Relaxed crystal structures

PaOCl3 (P42/mnm), relaxed in r2SCAN+rVV10:
{"group": "P4_2/mnm", "cell": {"a": 11.277, "c": 4.134}, "sites": [["Pa", "4f", 0.1353, 0.1353, 0], ["O", "4g", 0.3731, 0.6269, 0], ["Cl", "4g", 0.1074, 0.8926, 0], ["Cl", "8i", 0.1227, 0.3573, 0]]}

PaCCl3 (P-1), relaxed in r2SCAN+rVV10:
{"group": "P-1", "cell": {"a": 8.008, "b": 3.967, "c": 9.676, "alpha": 96.59, "beta": 64.09, "gamma": 74.45}, "sites": [["Pa", "2i", 0.9253, 0.7106, 0.212], ["C", "2i", 0.9827, 0.1505, 0.0487], ["Cl", "2i", 0.8501, 0.3128, 0.4313], ["Cl", "2i", 0.282, 0.4539, 0.1419], ["Cl", "2i", 0.5684, 0.8765, 0.2791]]}
